Relaxed surfaces of CaAgI3 (R-3)

Miller indices refer to the conventional cell with roughly a = 7.9 Å, c = 21.8 Å. A slab's termination, or an adsorbate's site, needn't be the most stable one. Unless it was free, the lattice is the bulk crystal's, which may come from another functional.

A (0001) slab (4 Ag, 4 Ca and 12 I atoms), relaxed in r2SCAN:
20
Lattice="7.8662 0 0 -3.9331 6.8123 0 0 0 25.9654" pbc="T T F"
I 2.746 0.01 7.526
I 6.484 2.373 7.526
I 2.569 4.429 7.526
Ag 0 0 7.979
Ca 0 4.542 9.328
Ca 3.933 2.271 9.363
Ag 0 0 10.923
I 1.37 2.404 11.19
I -2.537 4.424 11.19
I 1.166 6.797 11.19
I 2.537 0.118 14.775
I 6.496 2.138 14.775
I 2.767 4.557 14.775
Ag 0 4.542 15.043
Ca 0 0 16.637
Ca 3.933 2.271 16.602
Ag 0 4.542 17.986
I 5.297 0.113 18.44
I 1.382 2.169 18.44
I 5.12 4.531 18.44

A (10-14) slab (6 Ag, 6 Ca and 18 I atoms), relaxed in r2SCAN:
30
Lattice="7.8662 0 0 0 11.6421 0 0 0 27.6845" pbc="T T F"
I 5.356 9.238 7.58
I 7.003 5.218 8.472
I 1.398 10.852 8.718
Ag 4.769 6.683 8.845
Ca 7.845 8.072 9.057
I 5.136 1.145 10.302
Ca 3.945 9.892 10.286
I 2.585 7.031 10.448
Ag 0.022 0.812 10.545
I 1.367 2.929 11.767
I 6.468 8.659 11.758
I 5.344 4.582 12.963
Ag 7.86 10.767 12.96
Ca 3.938 1.777 13.147
I 2.751 10.505 13.138
Ca 7.862 3.538 14.537
I 1.183 6.452 14.547
I 6.456 0.733 14.722
Ag 3.939 6.19 14.724
I 2.566 2.386 15.917
I 5.332 8.298 15.927
Ag 3.911 4.503 17.14
I 1.348 9.926 17.236
I 6.664 4.169 17.383
Ca 7.854 7.065 17.398
Ca 3.954 8.885 18.628
Ag 7.031 10.274 18.839
I 2.535 6.105 18.966
I 4.796 0.097 19.213
I 6.443 7.719 20.104
